Relaxed structures: amorphous Mg65Al35 oxide

A learned potential made each cell by melting and quenching, and set its density. DFT then relaxed only the atoms.

A cell of the glass (Al12Mg23O41), relaxed in r2SCAN:
76
Lattice="9.5576 0 0 0 9.5576 0 0 0 9.5576" pbc="T T T"
O 4.303 6.661 0.146
O 2.067 4.648 0.204
O 5.741 1.287 0.279
O 0.824 9.446 0.288
Al 1.461 1.51 0.428
Mg 6.828 2.913 0.595
O 3.168 1.577 0.746
Mg 4.025 4.6 0.791
Mg 0.287 4.08 0.968
O 5.901 4.402 1.509
Mg 7.858 7.129 1.526
O 1.44 7.156 1.612
O 0.684 2.314 1.743
Al 4.424 7.066 1.848
O 8.658 5.354 1.898
Al 0.742 8.698 1.876
Mg 4.384 0.94 2.163
O 6.107 7.173 2.445
O 7.586 2.667 2.477
Al 7.357 4.408 2.544
O 8.637 8.688 2.452
O 3.669 5.617 2.572
O 3.803 8.536 2.607
Mg 7.669 0.799 2.902
Mg 1.769 5.905 3.02
O 1.368 9.444 3.419
O 5.869 0.321 3.528
O 3.822 2.337 3.466
Mg 0.815 1.839 3.681
Mg 5.119 5.132 3.767
O 1.35 4.236 4.006
Al 5.965 8.138 3.953
Al 2.765 8.551 4.042
O 6.995 4.678 4.252
Al 2.885 3.348 4.528
O 8.635 1.162 4.606
Mg 9.285 8.774 4.612
O 2.049 7.06 4.697
Mg 4.789 1.364 4.841
Mg 7.634 2.868 4.886
O 5.133 6.859 4.894
O 7.409 8.213 5.029
O 4.153 4.293 5.337
O 3.648 9.359 5.332
O 1.897 2.24 5.436
Mg 7.186 6.276 5.527
Al 0.562 4.546 5.594
Mg 3.512 6.114 5.791
O 9.214 6.074 5.818
O 6.171 2.111 5.995
Mg 7.245 0.362 6.116
O 8.941 3.454 6.375
O 0.627 8.767 6.475
O 1.88 5.085 6.632
Al 1.171 6.999 6.598
Mg 1.786 0.851 6.729
Mg 5.475 3.823 6.814
Al 4.024 8.78 6.978
O 6.583 5.468 7.282
O 2.985 7.377 7.261
O 5.705 8.67 7.415
O 3.48 0.688 7.765
O 8.176 0.844 7.867
Al 8.963 2.441 7.851
Mg 8.501 5.397 7.892
Mg 2.355 3.813 8.034
O 1.127 2.174 8.298
O 0.444 6.734 8.264
O 4.318 3.393 8.417
Mg 9.288 8.582 8.398
Mg 5.873 6.899 8.451
Mg 6.72 9.5 8.868
Al 4.239 1.703 8.951
O 8.386 3.613 9.047
O 7.528 7.774 9.258
Mg 2.13 6.627 9.359

A cell of the glass (Al12Mg23O41), relaxed in r2SCAN:
76
Lattice="9.5576 0 0 0 9.5576 0 0 0 9.5576" pbc="T T T"
Mg 3.589 4.893 0.232
Al 6.246 3.325 0.283
O 5.577 9.25 0.325
Mg 8.877 3.262 0.421
Mg 2.213 2.298 0.515
O 0.748 6.385 0.674
O 0.422 1.637 0.858
Mg 4.489 7.74 1.044
Mg 8.322 6.153 1.07
O 7.207 2.225 1.213
O 5.014 3.981 1.294
O 3.743 1.438 1.529
O 2.369 4.111 1.606
O 6.074 6.836 1.718
Mg 5.68 1.129 2.006
O 9.214 4.463 1.987
Al 1.187 5.316 2.002
Mg 8.614 1.032 2.087
Mg 5.941 5.13 2.557
Mg 2.761 0.163 2.715
Mg 3.756 3.299 2.748
O 8.389 7.26 2.815
O 3.81 8.097 2.849
O 7.022 0.077 2.924
Al 6.761 7.919 2.926
O 0.904 9.273 3.302
O 1.423 6.269 3.476
Al 0.316 7.65 3.638
O 8.979 1.916 3.832
Mg 8.899 3.857 3.794
O 4.393 5.1 3.779
O 5.263 2.119 3.902
O 7.196 4.756 3.968
O 2.52 1.724 4.084
Al 4.14 6.848 4.096
O 5.946 7.381 4.448
Al 0.851 1.121 4.463
Mg 7.182 1.333 4.569
Mg 5.754 3.909 4.984
Mg 7.663 6.351 5.014
Al 3.98 1.739 5.107
O 9.374 7.371 5.314
O 0.297 4.281 5.572
Mg 1.409 6.095 5.583
O 3.346 7.133 5.648
O 7.196 0.043 6.016
O 7.201 2.848 5.986
O 4.119 3.248 6.008
Mg 5.537 8.6 5.984
O 0.768 0.657 6.113
O 4.105 0.372 6.151
Al 8.433 3.956 6.613
Mg 8.985 8.789 6.649
O 7.507 5.447 6.732
Mg 2.35 9.385 6.939
Mg 1.439 3.775 7.327
Mg 7.25 1.515 7.4
Mg 3.923 6.535 7.433
O 1.882 5.684 7.473
Al 4.435 3.442 7.672
O 5.727 7.568 7.662
O 0.965 8.257 7.943
O 9.216 3.16 7.993
O 5.052 5.035 8.098
Al 6.713 5.906 8.223
O 8.103 0.147 8.477
O 5.588 2.329 8.465
O 2.956 3.414 8.581
O 2.455 0.772 8.662
Al 1.546 6.853 8.773
Al 6.817 8.537 8.829
Mg 0.502 0.452 8.857
Mg 4.268 0.899 9.141
O 7.73 7.105 9.074
O 7.334 4.624 9.449
O 3.286 6.856 9.352

A cell of the glass (Al14Mg24O45), relaxed in r2SCAN:
83
Lattice="9.8441 0 0 0 9.8441 0 0 0 9.8441" pbc="T T T"
O 2.848 1.857 0.208
O 6.351 6.181 0.18
Mg 0.465 5.282 0.549
Mg 8.825 2.49 0.751
Al 7.958 6.786 0.796
Mg 7.492 9.812 0.773
O 4.422 7.874 1.018
O 0.89 3.255 1.14
O 5.639 0.763 1.181
O 4.634 4.136 1.22
O 7.314 3.584 1.419
Mg 2.084 8.296 1.491
O 1.734 6.353 1.642
Mg 5.033 6.044 1.717
O 8.85 0.897 1.796
O 7.554 8.128 1.815
O 8.822 5.718 1.977
Al 4.705 9.373 1.989
Mg 5.78 2.508 2.066
Mg 2.176 2.052 2.303
O 3.112 0.055 2.437
Al 7.95 4.452 2.824
Mg 2.605 5.234 2.957
Mg 0.25 6.818 3.032
O 0.797 8.672 3.041
Al 9.733 0.341 3.121
O 3.284 3.449 3.451
O 4.328 6.186 3.563
O 5.428 8.981 3.6
O 1.066 1.41 3.845
Mg 7.377 8.296 3.752
O 8.891 3.424 3.869
O 6.839 5.275 3.892
O 5.994 2.426 4.067
Mg 5.138 4.367 4.186
O 1.136 5.469 4.205
Mg 2.326 9.615 4.323
O 8.433 0.079 4.428
Al 4.85 7.552 4.58
Mg 7.833 1.972 4.816
Mg 5.117 0.792 4.936
Al 0.303 4.052 4.898
O 8.999 7.354 4.874
Al 3.123 3.019 5.142
O 3.311 1.316 5.381
O 3.529 8.226 5.453
Mg 7.56 5.94 5.641
O 6.351 7.548 5.555
Al 9.325 8.933 5.615
Mg 0.736 6.497 5.797
O 1.6 3.404 5.873
O 1.104 9.372 5.92
O 4.285 4.093 6.005
Mg 1.231 1.485 6.101
O 9.305 5.034 6.18
O 8.964 2.303 6.433
O 6.189 0.972 6.596
Mg 5.705 2.972 6.888
Mg 6.737 8.905 7.013
Al 3.204 8.11 7.188
Al 8.74 3.833 7.338
O 1.81 6.947 7.318
O 8.717 8.949 7.265
O 7.061 4.333 7.409
Mg 3.224 5.307 7.412
Mg 8.947 0.989 7.902
O 4.347 6.9 7.968
O 3.57 9.576 8.091
O 1.096 1.507 8.202
Mg 0.351 7.928 8.454
Mg 5.775 0.939 8.839
O 5.187 2.851 8.758
O 9.553 3.784 8.883
O 2.587 4.176 8.858
O 6.347 8.84 8.918
Al 2.31 0.463 9.027
Al 1.302 2.985 9.243
O 7.722 1.447 9.251
Al 5.287 7.534 9.314
Mg 6.545 4.216 9.441
O 9.18 6.679 9.436
Al 3.843 3.304 9.749
O 1.368 9.026 9.686

A cell of the glass (Al12Mg24O42), relaxed in r2SCAN:
78
Lattice="9.6401 0 0 0 9.6401 0 0 0 9.6401" pbc="T T T"
Mg 4.755 7.134 0.156
Al 3.38 4.486 0.258
O 9.121 7.991 0.499
Mg 7.659 1.602 0.624
O 2.757 6.185 0.567
O 9.428 2.736 0.942
O 7.361 5.11 0.885
Mg 9.381 4.669 1.013
Al 2.731 9.498 0.953
O 6.518 9.619 1.081
O 3.874 1.075 1.516
O 3.219 4.132 2.004
O 5.602 7.195 1.997
O 1.955 8.532 2.208
Al 2.507 5.784 2.323
Al 6.66 5.823 2.39
Mg 0.057 7.685 2.434
Al 7.065 8.57 2.391
O 7.185 2.174 2.501
O 0.735 5.691 2.487
Mg 5.543 1.167 2.709
Mg 9.297 1.829 2.746
Mg 2.996 2.351 2.737
O 7.871 6.974 3.029
O 8.626 9.468 3.081
O 1.544 1.309 3.492
O 3.427 6.284 3.721
O 6.289 4.859 3.799
Al 1.927 9.246 3.844
O 6.198 9.247 3.845
Mg 4.743 7.755 4.001
O 4.431 2.21 4.134
Mg 7.235 3.15 4.145
O 9.18 3.149 4.178
Mg 0.315 4.854 4.303
Mg 4.345 4.345 4.464
O 3.489 9.208 4.648
Al 7.764 0.209 4.701
O 1.074 7.903 4.754
O 2.082 4.303 5.053
Mg 7.337 6.508 5.052
Mg 1.04 2.317 5.249
Mg 2.394 6.369 5.393
Al 3.973 1.08 5.457
O 9.503 0.601 5.6
O 7.092 1.706 5.622
O 5.491 6.952 5.657
O 8.949 5.648 5.832
O 7.88 8.373 5.856
Al 0.021 8.531 6.034
O 2.561 1.614 6.405
O 4.689 3.939 6.409
Mg 6.046 8.439 6.827
Mg 8.579 1.708 6.91
Mg 2.752 3.805 6.922
O 4.899 0.55 6.977
Mg 5.853 2.522 7.056
O 0.219 3.145 7.172
Mg 4.967 5.768 7.199
O 2.915 6.048 7.228
Al 8.947 4.66 7.292
O 0.827 8.343 7.627
Mg 2.773 0.094 7.735
O 7.275 4.232 7.735
O 6.184 7.241 8.384
Mg 1.597 6.562 8.546
O 8.62 0.839 8.616
O 9.511 5.548 8.748
O 2.489 3.469 8.87
Mg 0.871 2.4 8.998
Al 0.066 9.209 9.044
O 6.097 2.386 9.17
Mg 7.893 6.758 9.204
Al 6.443 4.117 9.288
O 4.938 5.006 9.296
O 3.749 8.813 9.293
O 1.538 0.521 9.439
Mg 5.147 0.647 9.523

A cell of the glass (Al14Mg24O45), relaxed in r2SCAN:
83
Lattice="9.8441 0 0 0 9.8441 0 0 0 9.8441" pbc="T T T"
O 4.718 1.613 0.164
O 0.303 4.414 0.168
O 7.849 2.734 0.312
O 2.204 6.342 0.334
O 7.172 0.311 0.516
O 1.902 1.097 0.501
O 7.567 6.025 0.492
O 4.862 6.151 0.468
O 3.806 8.807 0.644
O 2.861 3.635 0.656
O 0.2 8.562 0.698
Al 3.565 7.166 1.096
Al 3.278 2.031 1.18
Mg 6.171 2.232 1.28
Mg 8.833 7.201 1.467
Al 1.051 9.835 1.578
Mg 9.338 3.016 1.702
Mg 1.643 4.885 1.736
Mg 6.169 5.533 1.868
Al 7.914 0.312 2.114
O 9.548 0.972 2.246
O 5.55 3.739 2.618
O 0.198 6.215 2.69
O 3.555 1.67 2.833
O 3.207 6.605 2.803
O 8.025 8.557 2.804
O 0.962 3.483 2.918
O 8.123 4.264 2.877
O 7.012 1.532 3.031
O 1.659 9.149 3.1
O 5.899 6.887 3.379
Al 6.938 3.219 3.593
Mg 1.516 7.25 3.626
Al 9.068 5.351 3.868
Mg 3.358 0.134 4.012
Mg 4.119 3.178 4.019
Al 7.178 7.822 4.14
Al 4.35 6.642 4.173
Mg 0.244 0.2 4.266
Al 0.789 3.111 4.591
O 8.179 6.556 4.881
O 4.407 5.173 5.14
O 9.581 1.845 5.248
O 4.011 8.124 5.181
O 2.405 3.217 5.311
O 6.832 3.275 5.309
O 9.709 4.45 5.259
O 4.532 1.568 5.351
O 6.615 9.057 5.401
O 2.042 0.445 5.537
O 1.571 6.594 5.503
Mg 6.403 1.29 5.684
O 9.621 8.848 5.76
Mg 2.642 5.046 6.099
Al 3.005 1.761 6.163
Mg 1.776 8.39 6.21
Mg 6.168 4.937 6.387
Mg 9.491 5.997 6.444
Al 5.216 8.434 6.492
Mg 8.489 3.146 6.552
Mg 7.968 8.403 6.748
Mg 0.257 0.658 6.893
O 6.236 7.131 7.146
O 8.006 4.87 7.442
O 6.873 1.71 7.594
O 4.715 9.409 7.835
O 3.029 1.979 7.872
O 2.074 4.778 7.947
O 1.524 9.176 7.985
O 9.582 2.163 8.119
O 5.216 4.412 8.11
Mg 5.063 2.421 8.181
O 0.013 6.852 8.248
O 8.649 9.509 8.238
Mg 6.228 6.092 8.836
Al 0.157 8.524 8.813
Mg 3.031 0.128 8.878
Al 8.059 1.342 8.893
Mg 1.497 2.903 8.917
Al 1.078 5.697 9.037
Mg 8.319 4.45 9.322
Mg 3.7 4.875 9.268
Mg 5.436 9.549 9.706

A cell of the glass (Al12Mg24O42), relaxed in r2SCAN:
78
Lattice="9.6401 0 0 0 9.6401 0 0 0 9.6401" pbc="T T T"
Mg 2.056 3.026 0.065
O 0.025 2.098 0.176
Mg 8.052 3.32 0.337
O 8.758 7.147 0.376
Mg 5.304 7.943 0.351
O 2.097 8.502 0.615
Mg 0.201 8.749 0.573
O 4.518 0.572 0.725
O 1.879 4.917 0.761
O 4.621 3.964 1.16
Al 7.335 6.426 1.172
O 6.808 1.941 1.457
O 3.777 6.676 1.542
O 7.997 4.86 1.707
O 2.276 2.058 1.843
Al 3.308 4.977 1.783
Mg 7.409 9.613 1.767
Al 3.592 0.986 2.123
O 6.472 7.793 2.059
Mg 0.366 1.865 2.161
Al 5.699 3.06 2.222
Al 2.594 7.848 2.178
O 9.312 9.631 2.243
O 1.392 7.057 3.089
O 3.364 9.151 3.061
O 4.598 2.018 3.196
O 9.578 3.423 3.47
O 6.347 4.036 3.507
O 3.089 4.536 3.494
Al 8.107 4.524 3.617
Mg 9.507 8.178 3.677
Mg 5.635 8.296 3.883
Mg 1.122 5.334 3.956
Al 3.418 2.91 4.209
O 8.671 6.143 4.191
O 7.671 8.699 4.433
Mg 4.582 5.287 4.782
Mg 2.587 9.553 4.909
O 5.894 6.655 5
O 2.305 1.893 5.059
Mg 6.298 2.962 5.099
Mg 0.519 2.808 5.309
Al 7.552 7.151 5.341
O 0.75 8.942 5.364
O 4.481 9.193 5.467
O 4.469 3.425 5.553
O 7.936 3.963 5.584
Mg 8.502 0.205 5.869
O 1.217 4.569 5.867
O 6.868 1.415 6.018
O 3.421 6.246 5.998
Al 5.68 0.267 6.551
Mg 4.767 7.479 6.638
Mg 9.121 5.134 6.69
O 9.381 1.79 6.786
O 8.593 6.969 6.765
O 6.569 8.447 6.891
Al 2.427 5.25 6.98
Mg 0.682 7.86 6.993
Mg 3.524 2.44 7.072
Mg 7.811 2.886 7.267
O 4.802 1.06 7.851
O 1.404 6.312 8.002
O 3.368 4.188 8.093
Al 0.442 1.257 8.288
O 2.181 1.546 8.299
O 9.629 9.19 8.289
O 8.831 4.293 8.407
O 4.039 7.893 8.434
Mg 7.741 7.954 8.371
O 6.464 2.897 8.742
Mg 3.299 0.014 8.884
Mg 5.278 4.512 8.995
Mg 2.734 6.798 9.345
Al 5.907 1.271 9.381
O 6.235 6.232 9.421
Mg 0.175 5.541 9.532
O 6.871 9.414 9.486
